Relaxed surfaces of MnNi3Mg3O8 (C2/m)

Miller indices refer to the conventional cell with roughly a = 8.3 Å, b = 8.3 Å, c = 5.9 Å, beta = 135.0°. A slab's termination, or an adsorbate's site, needn't be the most stable one. Unless it was free, the lattice is the bulk crystal's, which may come from another functional.

A (10-1) slab (12 Mg, 4 Mn, 12 Ni and 32 O atoms, net moment 4 μB), relaxed in r2SCAN+U:
60
Lattice="5.9113 0 0 -0.0113 8.346 0 0 0 26.1064" pbc="T T F"
O 4.524 0.141 7.268
O 1.369 8.24 7.28
Ni 4.515 1.986 7.412
Mg 1.393 6.373 7.385
Mn 5.909 0.001 8.519
Mg 2.934 0.059 8.53
O 3.056 2.225 8.638
O 2.858 6.063 8.595
O 5.902 1.939 8.691
O 5.899 6.41 8.663
Ni 2.976 4.145 8.82
O 1.36 0.022 9.938
O 4.513 8.328 9.932
Mg 4.415 6.277 10.022
Ni 1.469 2.08 10.054
Ni 1.447 6.279 10.119
Mg 4.443 2.027 10.186
O 1.585 4.153 10.256
O 4.322 4.174 10.272
Ni -0.011 8.338 11.529
O 0.001 2.092 11.598
O 2.949 2.266 11.59
Mn 2.948 4.173 11.615
Mg 5.902 4.175 11.6
O 2.939 6.074 11.57
O 5.894 6.25 11.58
O 1.59 4.17 12.937
O 4.294 4.174 12.947
Mg 1.475 2.081 13.049
Ni 4.415 6.263 13.03
Ni 4.433 2.091 13.077
Mg 1.461 6.254 13.058
O 4.559 0.003 13.159
O 1.341 8.343 13.17
Mg 2.952 0.001 14.506
O 5.908 1.898 14.536
O 2.956 2.075 14.523
O 2.931 6.263 14.514
O 5.899 6.434 14.517
Mn 5.894 8.342 14.491
Ni 2.941 4.161 14.577
O 4.52 8.344 15.832
Mg 4.405 6.198 15.921
O 1.346 8.318 15.851
Ni 1.486 2.103 15.988
Mg 4.428 2.099 16.086
Ni 1.471 6.246 16.052
O 1.579 4.191 16.166
O 4.328 4.153 16.173
Ni 5.872 8.321 17.283
O 2.944 2.231 17.444
O 2.951 6.103 17.422
O 0.074 1.893 17.513
O 5.793 6.407 17.469
Mg -0.001 4.212 17.576
Mn 2.937 4.175 17.584
Mg 1.542 2.197 18.725
Ni 4.352 6.146 18.693
O 1.556 4.065 18.822
O 4.327 4.3 18.847
